Relaxed point defects in In4HfSe8 (R3m)

Each is one defect in a periodic cell, named by the atoms that it adds and removes. Nearby atoms may have rearranged, and its site needn't be the most stable one. Unless it was free, the lattice is the bulk crystal's, which may come from another functional.

One Se vacancy (Hf4In16Se31, charge +2), loosely relaxed in r2SCAN+rVV10:
51
Lattice="0 9.0926 6.411 7.8744 -4.5463 6.411 7.8744 4.5463 -6.411" pbc="T T T"
In 7.851 4.531 -6.328
Se 5.78 3.411 -2.187
Se 7.867 6.808 -2.195
Se 9.69 3.379 -2.124
Hf 3.559 2.499 -1.11
Hf 7.852 9.107 -1
Hf 11.742 2.318 -0.926
In 11.797 6.828 0.036
In 3.938 6.85 0.081
Se 2.178 1.24 0.875
Se 10.005 1.177 0.857
Se 13.633 1.28 0.901
Se 3.957 4.318 0.877
Se 11.799 4.368 0.917
Se 6.061 8.11 0.946
Se 9.666 8.056 0.872
Se 7.821 11.154 0.946
Se 7.815 4.538 0.985
In 11.824 -0.094 2.484
In 9.681 3.432 2.52
In 1.792 3.516 2.602
In 13.929 3.515 2.603
In 7.864 6.727 2.57
In 9.92 10.275 2.571
In 3.698 -0.241 2.715
In 5.997 3.733 2.726
In 5.809 10.292 2.715
Se 3.967 2.256 3.785
Se 11.794 2.315 3.884
Se 9.628 -1.008 4.009
Se 7.968 9.037 4.001
Se 5.829 -1.125 4.16
Se 7.833 2.335 4.168
Se 1.975 5.701 4.218
Se 9.843 5.687 4.211
Se 13.744 5.705 4.212
Se 11.818 9.094 4.207
Se 3.881 9.211 4.225
Se 5.856 5.832 4.291
Hf 7.805 4.589 5.49
In 9.748 8.015 5.797
Se 6.053 3.51 7.327
Se 9.647 3.47 7.314
Se 7.926 6.662 7.267
Se 11.774 6.842 7.275
Se 7.87 0.004 7.357
Se 3.916 6.863 7.396
In 9.933 5.723 8.898
In 5.814 5.814 8.931
In 7.858 2.094 9.013
Se 7.833 4.542 10.298

One Se vacancy (Hf4In16Se31, charge -2), relaxed in r2SCAN+rVV10:
51
Lattice="0 9.0926 6.411 7.8744 -4.5463 6.411 7.8744 4.5463 -6.411" pbc="T T T"
Se 9.873 3.455 -2.224
Se 7.908 6.808 -2.209
Se 5.807 3.424 -2.146
Hf 3.657 2.435 -1.096
Hf 11.795 2.219 -0.976
Hf 7.881 9.088 -0.959
In 0.073 -0.02 0.033
In 3.992 6.768 0.032
In 11.806 6.823 0.064
In 7.216 0.38 0.429
Se 9.997 1.217 0.832
Se 13.633 1.236 0.849
Se 2.245 1.24 0.899
Se 3.98 4.26 0.897
Se 11.871 4.346 0.906
Se 7.889 4.576 0.928
Se 6.094 8.055 0.931
Se 9.653 8.069 0.93
Se 7.884 11.152 0.934
In 11.805 -0.13 2.418
In 9.747 3.432 2.486
In 3.995 -0.206 2.568
In 1.904 3.446 2.619
In 6.111 3.479 2.563
In 13.944 3.49 2.555
In 7.869 6.716 2.627
In 9.932 10.295 2.625
In 5.813 10.284 2.682
Se 4.059 2.207 3.846
Se 11.859 2.26 3.826
Se 9.698 -1.053 4.029
Se 7.851 9.107 4.008
Se 9.875 5.656 4.149
Se 11.848 9.079 4.148
Se 5.942 -1.183 4.183
Se 7.928 2.27 4.175
Se 5.885 5.644 4.187
Se 1.998 5.658 4.206
Se 13.791 5.679 4.214
Se 3.878 9.172 4.263
Hf 7.912 4.588 5.436
Se 7.884 6.645 7.239
Se 6.11 3.457 7.32
Se 9.684 3.488 7.259
Se 3.923 6.799 7.339
Se 11.909 6.768 7.34
Se 7.947 -0.041 7.372
In 9.957 5.757 8.825
In 5.839 5.756 8.897
In 7.892 2.091 8.969
Se 7.912 4.515 10.233

One Se vacancy (Hf4In16Se31, charge +1, atomic moments summing to 0.6 μB), loosely relaxed in r2SCAN+rVV10:
51
Lattice="0 9.0926 6.411 7.8744 -4.5463 6.411 7.8744 4.5463 -6.411" pbc="T T T"
In 7.906 4.516 -6.345
Se 7.844 6.822 -2.195
Se 5.774 3.429 -2.145
Se 9.704 3.374 -2.118
Hf 3.564 2.491 -1.113
Hf 7.838 9.116 -0.988
Hf 11.772 2.316 -0.93
In 11.837 6.807 0.036
In 3.979 6.808 0.067
Se 10.043 1.188 0.859
Se 2.175 1.275 0.9
Se 13.665 1.27 0.882
Se 3.921 4.3 0.9
Se 11.773 4.362 0.914
Se 6.053 8.106 0.947
Se 9.679 8.053 0.853
Se 7.821 11.165 0.948
Se 7.79 4.539 0.983
In 11.846 -0.094 2.483
In 9.654 3.399 2.511
In 1.777 3.523 2.611
In 13.899 3.517 2.595
In 7.865 6.74 2.557
In 9.912 10.277 2.556
In 3.693 -0.222 2.719
In 5.973 3.734 2.724
In 5.81 10.287 2.742
Se 3.945 2.267 3.799
Se 11.784 2.302 3.884
Se 9.636 -1.013 4.007
Se 7.947 9.053 3.987
Se 5.834 -1.072 4.163
Se 7.785 2.309 4.161
Se 9.835 5.649 4.175
Se 1.955 5.711 4.219
Se 13.735 5.71 4.209
Se 11.838 9.119 4.177
Se 5.868 5.825 4.294
Se 3.858 9.2 4.268
Hf 7.82 4.564 5.484
In 9.759 8.003 5.793
Se 9.671 3.447 7.295
Se 6.048 3.54 7.329
Se 7.93 6.622 7.275
Se 11.827 6.813 7.318
Se 7.848 0.016 7.368
Se 3.902 6.894 7.386
In 9.945 5.704 8.895
In 5.818 5.856 8.924
In 7.844 2.118 9.007
Se 7.835 4.559 10.293

One Se vacancy (Hf4In16Se31, charge -1, atomic moments summing to 0.6 μB), loosely relaxed in r2SCAN+rVV10:
51
Lattice="0 9.0926 6.411 7.8744 -4.5463 6.411 7.8744 4.5463 -6.411" pbc="T T T"
Se 5.812 3.421 -2.154
Se 9.808 3.405 -2.168
Se 7.91 6.804 -2.22
Hf 3.656 2.437 -1.113
Hf 11.797 2.205 -0.972
Hf 7.893 9.082 -0.974
In 4.014 6.781 0.032
In 11.859 6.793 0.055
In 7.23 0.375 0.404
Se 10.023 1.2 0.845
Se 2.235 1.242 0.89
Se 13.668 1.235 0.851
Se 3.977 4.266 0.89
Se 11.855 4.329 0.892
Se 7.846 4.547 0.94
Se 6.117 8.043 0.925
Se 9.697 8.042 0.89
Se 7.905 11.138 0.925
In 11.828 -0.15 2.417
In 9.722 3.417 2.489
In 3.858 -0.236 2.649
In 1.865 3.467 2.591
In 13.938 3.488 2.569
In 6.067 3.611 2.649
In 7.902 6.709 2.611
In 9.954 10.267 2.608
In 5.823 10.278 2.684
Se 4.026 2.224 3.813
Se 11.846 2.25 3.836
Se 9.697 -1.05 4.029
Se 7.881 9.091 3.978
Se 9.892 5.636 4.14
Se 11.875 9.077 4.138
Se 5.901 -1.141 4.167
Se 7.871 2.285 4.16
Se 2.003 5.658 4.192
Se 5.894 5.725 4.245
Se 13.797 5.676 4.208
Se 3.882 9.17 4.255
Hf 7.927 4.595 5.44
In 0.072 9.046 6.444
Se 6.118 3.481 7.304
Se 9.702 3.459 7.261
Se 7.912 6.635 7.254
Se 11.93 6.753 7.335
Se 7.915 -0.023 7.366
Se 3.929 6.846 7.351
In 9.982 5.748 8.828
In 5.843 5.785 8.901
In 7.89 2.098 8.982
Se 7.915 4.528 10.247

One Hf vacancy (Hf3In16Se32, charge -4), relaxed in r2SCAN+rVV10:
51
Lattice="0 9.0926 6.411 7.8744 -4.5463 6.411 7.8744 4.5463 -6.411" pbc="T T T"
Se 5.892 3.385 -2.231
Se 9.833 3.413 -2.207
Se 7.891 6.844 -2.235
Hf 3.908 2.261 -1.03
Hf 11.809 2.272 -1.016
Hf 7.87 9.123 -1.031
In 15.722 0.014 0.038
In 7.85 0.034 0.256
In 3.951 6.813 0.266
In 11.77 6.825 0.257
Se 2.131 1.208 0.881
Se 13.595 1.243 0.903
Se 5.652 1.289 0.896
Se 10.074 1.252 0.888
Se 3.974 4.268 0.874
Se 11.824 4.29 0.888
Se 6.169 8.061 0.879
Se 9.583 8.099 0.895
Se 7.894 11.187 0.883
Se 7.889 4.532 0.997
In 3.972 -0.149 2.59
In 11.758 -0.149 2.589
In 1.899 3.513 2.571
In 13.882 3.531 2.587
In 5.78 10.241 2.573
In 9.99 10.267 2.593
In 6.165 3.56 2.861
In 9.603 3.552 2.856
In 7.865 6.516 2.859
Se 7.885 2.008 4.019
Se 3.891 2.237 3.98
Se 11.868 2.242 3.98
Se 5.646 5.827 4.015
Se 10.07 5.812 4.023
Se 7.879 9.147 3.978
Se 5.923 -1.198 4.144
Se 1.941 5.728 4.126
Se 3.885 9.094 4.128
Se 11.878 9.106 4.143
Se 9.8 -1.183 4.152
Se 13.796 5.741 4.154
Se 6.093 3.499 7.18
Se 9.649 3.522 7.187
Se 7.889 6.613 7.179
Se 7.892 -0.083 7.342
Se 11.894 6.847 7.34
Se 3.88 6.851 7.34
In 7.869 2.155 8.795
In 5.827 5.73 8.788
In 9.944 5.747 8.793
Se 7.885 4.54 10.266

One Hf vacancy (Hf3In16Se32, charge -3, atomic moments summing to 0.6 μB), relaxed in r2SCAN+rVV10:
51
Lattice="0 9.0926 6.411 7.8744 -4.5463 6.411 7.8744 4.5463 -6.411" pbc="T T T"
Se 5.899 3.388 -2.232
Se 9.835 3.411 -2.208
Se 7.891 6.836 -2.231
Hf 3.91 2.267 -1.022
Hf 11.813 2.271 -1.018
Hf 7.866 9.119 -1.023
In 15.727 0.014 0.031
In 7.849 0.021 0.226
In 3.933 6.82 0.232
In 11.783 6.831 0.223
Se 2.138 1.214 0.879
Se 10.063 1.247 0.891
Se 13.596 1.242 0.897
Se 5.676 1.293 0.917
Se 3.976 4.288 0.894
Se 11.824 4.302 0.895
Se 6.148 8.051 0.891
Se 9.593 8.075 0.915
Se 7.892 11.182 0.876
Se 7.882 4.543 1.031
In 3.966 -0.159 2.58
In 11.772 -0.161 2.58
In 1.881 3.513 2.568
In 13.902 3.523 2.579
In 5.777 10.255 2.569
In 9.992 10.281 2.577
In 9.645 3.521 2.79
In 6.129 3.558 2.842
In 7.844 6.553 2.839
Se 3.895 2.238 3.957
Se 11.866 2.243 3.96
Se 7.882 9.145 3.962
Se 5.929 -1.195 4.134
Se 7.89 2.095 4.107
Se 1.941 5.718 4.141
Se 5.673 5.809 4.083
Se 9.986 5.751 4.11
Se 3.895 9.1 4.137
Se 11.875 9.103 4.128
Se 9.804 -1.171 4.158
Se 13.791 5.734 4.158
Se 6.105 3.497 7.161
Se 9.647 3.523 7.197
Se 7.898 6.608 7.167
Se 7.891 -0.074 7.33
Se 3.888 6.846 7.326
Se 11.885 6.841 7.334
In 7.871 2.15 8.807
In 5.831 5.729 8.776
In 9.948 5.749 8.807
Se 7.884 4.539 10.254

One In vacancy (Hf4In15Se32, charge -3), loosely relaxed in r2SCAN+rVV10:
51
Lattice="0 9.0926 6.411 7.8744 -4.5463 6.411 7.8744 4.5463 -6.411" pbc="T T T"
Se 5.887 3.391 -2.183
Se 9.861 3.399 -2.165
Se 7.888 6.839 -2.179
Hf 11.913 2.212 -0.966
Hf 3.833 2.229 -0.943
Hf 7.859 9.202 -0.941
In 7.864 0.02 0.079
In 3.928 6.823 0.075
In 11.787 6.81 0.079
Se 2.137 1.226 0.889
Se 5.741 1.245 0.904
Se 10.018 1.209 0.885
Se 13.613 1.228 0.882
Se 3.957 4.369 0.899
Se 11.838 4.352 0.887
Se 7.891 4.536 0.924
Se 6.068 8.024 0.899
Se 9.667 8.042 0.905
Se 7.882 11.172 0.89
In 3.838 -0.144 2.516
In 11.906 -0.149 2.515
In 1.809 3.386 2.521
In 13.961 3.382 2.523
In 6.047 3.493 2.544
In 9.736 3.475 2.521
In 7.874 6.655 2.544
In 5.846 10.379 2.521
In 9.919 10.387 2.518
Se 3.963 2.275 3.902
Se 11.81 2.27 3.896
Se 7.885 9.069 3.901
Se 7.896 2.275 4.146
Se 5.894 -1.107 4.153
Se 9.852 -1.09 4.186
Se 1.989 5.633 4.175
Se 13.74 5.642 4.194
Se 5.898 5.686 4.176
Se 9.85 5.663 4.15
Se 3.995 9.095 4.178
Se 11.779 9.086 4.15
Hf 7.873 4.544 5.405
Se 6.08 3.489 7.259
Se 9.656 3.509 7.277
Se 7.893 6.624 7.261
Se 7.881 0.071 7.39
Se 4.008 6.779 7.369
Se 11.746 6.766 7.389
In 5.839 5.723 9.023
In 7.859 2.178 9.063
In 9.918 5.722 9.063
Se 7.865 4.545 10.336

One interstitial Se atom (Hf4In16Se33, charge -2), relaxed in r2SCAN+rVV10:
53
Lattice="0 9.0926 6.411 7.8744 -4.5463 6.411 7.8744 4.5463 -6.411" pbc="T T T"
In 7.929 4.564 -6.259
Se 5.868 3.423 -2.207
Se 9.822 3.474 -2.182
Se 7.909 6.913 -2.187
Hf 11.816 2.341 -0.959
Hf 3.846 2.328 -0.932
Hf 7.872 9.155 -0.843
In 5.763 5.852 -0.589
In 7.934 -0.027 0.11
Se 5.722 1.196 0.852
Se 10.006 1.313 0.906
Se 13.646 1.304 0.859
Se 3.908 4.384 0.872
Se 11.807 4.439 0.897
Se 7.966 4.626 0.865
Se 2.112 1.352 0.977
Se 6.131 8.099 0.958
Se 9.738 8.095 0.983
Se 7.829 11.223 1.01
In 5.992 3.534 2.34
In 11.828 -0.018 2.539
In 3.913 -0.086 2.61
In 9.757 3.551 2.635
In 13.886 3.599 2.577
In 7.878 6.727 2.595
In 5.68 10.249 2.621
In 9.953 10.369 2.616
In 1.909 3.655 2.651
Se 3.926 2.326 3.919
Se 7.69 2.27 3.918
Se 11.909 2.355 3.881
Se 7.838 9.162 3.954
Se 5.877 5.639 4.086
Se 5.901 -1.056 4.217
Se 9.817 -1.05 4.168
Se 9.765 5.753 4.232
Se 11.773 9.143 4.243
Se 13.818 5.778 4.283
Se 3.903 9.108 4.352
Se 2.051 5.683 4.472
Hf 7.793 4.488 5.448
Se 9.458 2.642 6.074
In 4.017 2.354 6.5
Se 7.843 6.572 7.32
Se 6.136 3.569 7.423
Se 3.921 6.884 7.403
Se 11.803 6.9 7.401
Se 7.881 0.154 7.494
Se 10.337 3.299 8.163
In 5.722 5.813 9.039
In 9.931 5.848 8.989
In 8.004 2.244 9.227
Se 7.813 4.705 10.41

One interstitial Hf atom (Hf5In16Se32, charge +4), loosely relaxed in r2SCAN+rVV10:
53
Lattice="0 9.0926 6.411 7.8744 -4.5463 6.411 7.8744 4.5463 -6.411" pbc="T T T"
In 7.887 4.581 -6.302
Se 5.94 3.404 -2.227
Se 9.807 3.406 -2.2
Se 7.873 6.805 -2.223
Hf 3.922 2.282 -1.01
Hf 11.805 2.44 -0.927
Hf 8.006 9.013 -0.932
In 11.774 6.839 -0.003
In 7.806 0.038 0.109
In 3.911 6.789 0.109
Se 10.082 1.128 0.861
Se 2.162 1.226 0.884
Se 13.539 1.175 0.899
Se 5.687 1.262 0.907
Se 3.957 4.332 0.885
Se 11.832 4.38 0.909
Se 7.872 4.543 0.918
Se 6.036 8.118 0.876
Se 9.667 8.055 0.942
Se 7.799 11.169 0.875
In 9.67 3.32 2.401
In 9.872 10.449 2.449
In 13.967 3.341 2.476
In 1.837 3.485 2.547
In 7.696 6.682 2.45
In 3.931 -0.174 2.573
In 6.052 3.499 2.577
In 11.815 -0.057 2.747
In 5.897 10.235 2.729
Se 3.946 2.266 3.841
Se 11.808 2.371 3.892
Se 7.989 9.025 3.899
Se 9.796 5.62 4.122
Se 11.841 9.163 4.121
Se 5.927 -1.168 4.17
Se 9.8 -1.112 4.201
Se 7.914 2.268 4.17
Se 1.977 5.689 4.189
Se 5.89 5.714 4.213
Se 13.82 5.658 4.184
Se 3.96 9.066 4.183
Hf 11.785 6.834 4.997
Hf 7.727 4.465 5.486
Se 6.058 3.472 7.32
Se 9.688 3.597 7.312
Se 8.002 6.615 7.273
Se 3.938 6.819 7.326
Se 7.866 0.003 7.351
Se 11.835 6.803 7.459
In 5.896 5.878 8.811
In 8.026 2.143 8.887
In 9.893 5.707 9.16
Se 7.786 4.497 10.303

One interstitial In atom (Hf4In17Se32, charge +3), relaxed in r2SCAN+rVV10:
53
Lattice="0 9.0926 6.411 7.8744 -4.5463 6.411 7.8744 4.5463 -6.411" pbc="T T T"
In 7.889 4.581 -6.3
Se 5.938 3.412 -2.219
Se 9.8 3.42 -2.21
Se 7.887 6.795 -2.241
Hf 3.934 2.274 -1.013
Hf 7.999 9.018 -0.955
Hf 11.794 2.418 -0.94
In 11.78 6.836 0.012
In 7.81 0.035 0.109
In 3.913 6.787 0.111
Se 10.063 1.141 0.869
Se 2.171 1.217 0.892
Se 13.541 1.168 0.882
Se 5.689 1.261 0.915
Se 3.968 4.329 0.892
Se 11.838 4.377 0.905
Se 7.874 4.547 0.927
Se 6.038 8.115 0.863
Se 9.667 8.055 0.926
Se 7.804 11.169 0.862
In 9.681 3.353 2.429
In 13.975 3.346 2.46
In 1.851 3.477 2.547
In 7.715 6.687 2.466
In 9.879 10.428 2.464
In 3.932 -0.177 2.577
In 6.055 3.502 2.579
In 5.877 10.247 2.708
In 11.803 -0.048 2.754
Se 3.949 2.264 3.848
Se 11.814 2.372 3.903
Se 7.962 9.04 3.901
Se 9.746 5.619 4.082
Se 13.88 5.624 4.086
Se 11.818 9.206 4.081
Se 5.921 -1.167 4.174
Se 9.794 -1.109 4.232
Se 7.908 2.274 4.174
Se 1.994 5.683 4.172
Se 5.874 5.713 4.204
Se 3.952 9.063 4.191
In 11.806 6.821 5.045
Hf 7.74 4.487 5.473
Se 7.896 -0.014 7.33
Se 6.064 3.469 7.315
Se 9.696 3.599 7.294
Se 7.98 6.625 7.281
Se 3.937 6.817 7.336
Se 11.799 6.824 7.589
In 5.874 5.85 8.84
In 8.025 2.134 8.871
In 9.878 5.713 9.167
Se 7.788 4.491 10.314

One interstitial In atom (Hf4In17Se32, charge +1), loosely relaxed in r2SCAN+rVV10:
53
Lattice="0 9.0926 6.411 7.8744 -4.5463 6.411 7.8744 4.5463 -6.411" pbc="T T T"
Se 5.915 3.404 -2.16
Se 9.828 3.377 -2.204
Se 7.842 6.839 -2.227
Hf 8.03 9.163 -1.074
Hf 3.915 2.177 -1.017
Hf 11.821 2.226 -1.011
In 7.873 0.016 0.032
In 15.71 -0.003 0.024
In 11.786 6.796 0.026
In 3.909 6.579 0.147
Se 7.792 4.431 0.787
Se 5.964 8.133 0.765
Se 9.648 8.08 0.819
Se 2.158 1.107 0.864
Se 5.69 1.152 0.884
Se 10.04 1.19 0.887
Se 13.606 1.267 0.91
Se 3.945 4.168 0.924
Se 11.826 4.329 0.895
Se 7.876 11.142 0.864
In 7.668 6.645 2.245
In 9.648 3.484 2.419
In 3.933 -0.277 2.549
In 1.822 3.35 2.545
In 13.99 3.529 2.473
In 6.068 3.381 2.552
In 9.975 10.275 2.615
In 5.821 10.363 2.618
In 11.831 0.01 2.76
Se 7.862 9.049 3.844
Se 3.948 2.187 3.858
Se 9.657 5.801 3.939
Se 11.803 2.452 3.958
Se 13.958 5.839 3.993
Se 2.061 5.668 4.058
Se 5.8 5.674 4.069
Se 3.939 9.054 4.099
Se 5.924 -1.183 4.172
Se 7.926 2.285 4.161
Se 11.839 9.033 4.197
Se 9.824 -1.109 4.253
Hf 7.71 4.6 5.33
In 11.794 5.159 5.461
Se 7.97 -0.108 7.224
Se 6.095 3.48 7.204
Se 9.75 3.619 7.178
Se 7.903 6.602 7.252
Se 3.937 6.692 7.348
Se 11.84 6.99 7.44
In 8.068 2.11 8.688
In 5.793 5.712 8.988
In 9.952 5.86 9.016
Se 7.917 4.526 10.237

One interstitial In atom (Hf4In17Se32, charge +2, atomic moments summing to 0.7 μB), loosely relaxed in r2SCAN+rVV10:
53
Lattice="0 9.0926 6.411 7.8744 -4.5463 6.411 7.8744 4.5463 -6.411" pbc="T T T"
Se 5.904 3.433 -2.2
Se 9.818 3.373 -2.195
Se 7.844 6.824 -2.249
Hf 8.028 9.128 -1.069
Hf 3.92 2.187 -1.032
Hf 11.819 2.224 -1.023
In 7.869 -0.017 0.045
In 11.787 6.764 0.027
In 7.838 13.608 0.041
In 3.907 6.56 0.138
Se 5.941 8.146 0.737
Se 7.806 4.492 0.812
Se 9.654 8.064 0.829
Se 2.153 1.122 0.852
Se 5.701 1.165 0.869
Se 10.038 1.19 0.896
Se 13.592 1.244 0.917
Se 3.958 4.166 0.918
Se 11.833 4.307 0.898
Se 7.875 11.118 0.862
In 7.669 6.689 2.271
In 9.647 3.479 2.425
In 1.82 3.356 2.533
In 6.08 3.386 2.545
In 13.999 3.515 2.453
In 3.93 -0.26 2.564
In 9.983 10.282 2.609
In 5.824 10.364 2.614
In 11.813 0.029 2.749
Se 3.949 2.192 3.849
Se 7.871 9.038 3.833
Se 11.805 2.475 3.962
Se 2.034 5.677 4.046
Se 9.689 5.773 3.992
Se 13.93 5.799 4.019
Se 5.832 5.695 4.065
Se 3.944 9.057 4.093
Se 5.929 -1.189 4.18
Se 9.825 -1.085 4.233
Se 7.925 2.275 4.155
Se 11.832 9.026 4.191
Hf 7.713 4.574 5.346
In 11.802 5.195 5.462
Se 7.976 -0.051 7.233
Se 6.083 3.477 7.222
Se 9.777 3.632 7.155
Se 7.907 6.581 7.261
Se 3.94 6.72 7.356
Se 11.823 6.947 7.429
In 8.065 2.148 8.699
In 5.78 5.716 8.991
In 9.941 5.848 9.031
Se 7.902 4.507 10.236

Se in place of one In atom (Hf4In15Se33, charge +1), relaxed in r2SCAN+rVV10:
52
Lattice="0 9.0926 6.411 7.8744 -4.5463 6.411 7.8744 4.5463 -6.411" pbc="T T T"
In 7.831 4.568 -6.329
Se 5.948 3.274 -2.322
Se 9.816 3.429 -2.191
Se 7.865 6.819 -2.2
Hf 3.913 2.276 -0.973
Hf 11.812 2.291 -1.019
Hf 7.841 9.115 -1.007
In 7.853 0.009 0.108
In 3.893 6.839 0.086
In 11.758 6.847 0.104
Se 2.162 1.191 0.859
Se 5.703 1.247 0.917
Se 10.036 1.213 0.892
Se 13.575 1.264 0.92
Se 3.983 4.344 0.858
Se 11.838 4.35 0.893
Se 7.867 4.563 0.946
Se 6.052 8.078 0.909
Se 9.61 8.088 0.923
Se 7.842 11.175 0.912
Se 5.736 10.328 2.514
In 3.932 -0.189 2.585
In 11.799 -0.137 2.553
In 1.853 3.479 2.596
In 6.064 3.497 2.586
In 9.717 3.5 2.551
In 13.932 3.515 2.586
In 7.861 6.658 2.611
In 9.98 10.306 2.62
Se 3.933 2.271 3.88
Se 11.825 2.266 3.893
Se 7.872 9.09 3.924
Se 4.073 9.115 4.087
Se 5.93 -1.146 4.178
Se 9.849 -1.143 4.168
Se 7.898 2.254 4.176
Se 1.962 5.698 4.209
Se 5.869 5.688 4.217
Se 9.857 5.674 4.194
Se 13.731 5.706 4.194
Se 11.832 9.079 4.201
Hf 7.857 4.533 5.39
Se 6.085 3.483 7.303
Se 9.627 3.521 7.329
Se 7.902 6.609 7.304
Se 7.928 -0.036 7.367
Se 3.914 6.808 7.358
Se 11.907 6.764 7.356
In 7.848 2.085 8.992
In 5.765 5.748 8.965
In 9.955 5.757 8.963
Se 7.884 4.534 10.301

Hf in place of one Se atom (Hf5In16Se31, charge +2), relaxed in r2SCAN+rVV10:
52
Lattice="0 9.0926 6.411 7.8744 -4.5463 6.411 7.8744 4.5463 -6.411" pbc="T T T"
Se 9.849 3.335 -2.258
Se 5.911 3.487 -2.234
Se 7.867 6.885 -2.231
Hf 3.91 2.291 -1.004
Hf 11.861 2.398 -0.938
Hf 8.224 8.85 -0.649
In 4.003 6.78 -0.004
In 7.899 -0.022 0.054
Se 13.644 1.007 0.727
Se 5.761 1.244 0.819
Se 10.093 1.165 0.843
Se 6.036 8.211 0.841
Se 2.137 1.428 0.936
Se 11.832 4.32 0.907
Se 3.927 4.355 0.89
Se 7.903 4.562 0.901
Se 9.942 7.883 0.944
Se 7.739 11.134 0.859
In 14.05 3.087 2.248
In 9.686 3.34 2.429
In 7.732 6.706 2.418
In 9.899 10.4 2.356
In 3.892 -0.087 2.508
In 6.061 3.504 2.544
In 11.809 -0.063 2.638
In 1.811 3.802 2.588
In 5.924 10.281 2.783
Se 3.891 2.359 3.749
Se 11.885 2.417 3.8
Se 8.047 9.018 3.852
Se 9.832 -1.209 4.049
Se 7.919 2.226 4.143
Se 11.821 9.096 4.139
Se 5.907 -1.071 4.152
Se 9.939 5.644 4.169
Se 6.064 5.677 4.22
Se 3.986 9.054 4.192
Se 1.699 5.882 4.309
Hf 12.09 6.729 4.849
Hf 7.913 4.353 5.591
In 4.289 2.127 6.25
In 0.292 9.031 6.361
Se 9.71 3.382 7.3
Se 8.041 6.601 7.256
Se 11.889 6.775 7.317
Se 3.949 6.87 7.294
Se 6.092 3.558 7.384
Se 7.7 0.32 7.577
In 5.935 5.97 8.809
In 9.974 5.515 8.981
In 6.933 1.859 9.71
Se 7.767 4.495 10.218

Hf in place of one Se atom (Hf5In16Se31, charge +4), loosely relaxed in r2SCAN+rVV10:
52
Lattice="0 9.0926 6.411 7.8744 -4.5463 6.411 7.8744 4.5463 -6.411" pbc="T T T"
Se 7.901 6.857 -2.346
Se 5.804 3.396 -2.207
Se 9.934 3.426 -2.169
Hf 3.87 2.14 -1.012
Hf 11.865 2.175 -0.974
Hf 7.864 9.059 -0.911
In 7.85 -0.054 0.099
In 3.915 6.755 0.142
In 11.796 6.768 0.144
Se 1.883 1.217 0.674
Se 13.867 1.233 0.7
Se 5.661 1.204 0.875
Se 10.067 1.184 0.869
Se 3.881 4.251 0.896
Se 11.917 4.269 0.92
Se 7.878 4.545 0.931
Se 6.058 8.002 0.909
Se 9.668 8.026 0.924
Se 7.892 11.128 0.922
In 3.82 -0.092 2.507
In 11.877 -0.106 2.521
In 9.704 3.488 2.55
In 5.798 10.311 2.546
In 6.059 3.5 2.56
In 7.86 6.608 2.621
In 9.964 10.313 2.592
In 1.937 3.594 2.679
In 13.84 3.581 2.704
Se 3.984 2.231 3.895
Se 11.772 2.23 3.902
Se 7.883 9.062 3.892
Se 3.836 9.043 4.049
Se 9.692 -1.259 4.123
Se 6.044 -1.242 4.128
Se 7.884 2.205 4.135
Se 11.956 9.073 4.072
Se 5.855 5.648 4.247
Se 9.874 5.636 4.227
Se 1.963 5.758 4.252
Se 13.757 5.764 4.266
Hf 7.868 4.468 5.35
Hf 7.848 -1.877 5.935
Se 11.958 6.948 7.248
Se 7.9 0.154 7.346
Se 3.792 6.938 7.272
Se 6.145 3.46 7.366
Se 9.587 3.474 7.369
Se 7.884 6.526 7.36
In 5.624 5.789 8.689
In 10.154 5.782 8.679
In 7.85 2.362 9.256
In 7.904 3.984 11.927

Hf in place of one Se atom (Hf5In16Se31, charge +6), relaxed in r2SCAN+rVV10:
52
Lattice="0 9.0926 6.411 7.8744 -4.5463 6.411 7.8744 4.5463 -6.411" pbc="T T T"
In 7.861 4.383 -4.212
Se 7.902 6.806 -2.484
Se 5.879 3.476 -2.318
Se 9.859 3.523 -2.303
Hf 4.058 2.184 -1.048
Hf 11.644 2.214 -1.014
Hf 7.858 9.003 -1.038
In 3.888 6.779 0.071
In 11.806 6.784 0.063
Se 1.843 1.21 0.663
Se 13.881 1.244 0.708
Se 5.759 1.247 0.813
Se 9.965 1.21 0.817
Se 3.963 4.274 0.811
Se 11.849 4.284 0.828
Se 6.104 7.945 0.78
Se 9.633 7.992 0.81
Se 7.878 4.581 0.941
Se 7.907 11.161 0.905
In 4.016 -0.078 2.428
In 11.75 -0.077 2.433
In 5.819 10.178 2.384
In 9.955 10.199 2.445
In 1.991 3.549 2.501
In 9.673 3.526 2.575
In 13.779 3.544 2.554
In 6.074 3.554 2.591
In 7.883 6.617 2.661
Se 3.999 2.227 3.822
Se 11.747 2.229 3.829
Se 7.879 9.049 3.859
Se 3.929 9.084 4.017
Se 5.96 -1.306 4.111
Se 9.772 -1.279 4.12
Se 7.873 2.215 4.141
Se 1.963 5.701 4.144
Se 11.859 9.108 4.053
Se 9.892 5.654 4.248
Se 13.766 5.73 4.16
Se 5.854 5.685 4.262
Hf 7.866 4.488 5.352
Hf 7.856 -1.877 5.808
In 7.842 8.926 6.449
Se 7.902 0.139 7.205
Se 3.796 6.964 7.215
Se 11.966 6.97 7.2
Se 6.144 3.432 7.338
Se 9.581 3.468 7.363
Se 7.888 6.482 7.402
In 5.566 5.725 8.634
In 10.2 5.761 8.65
In 7.868 2.143 9.082
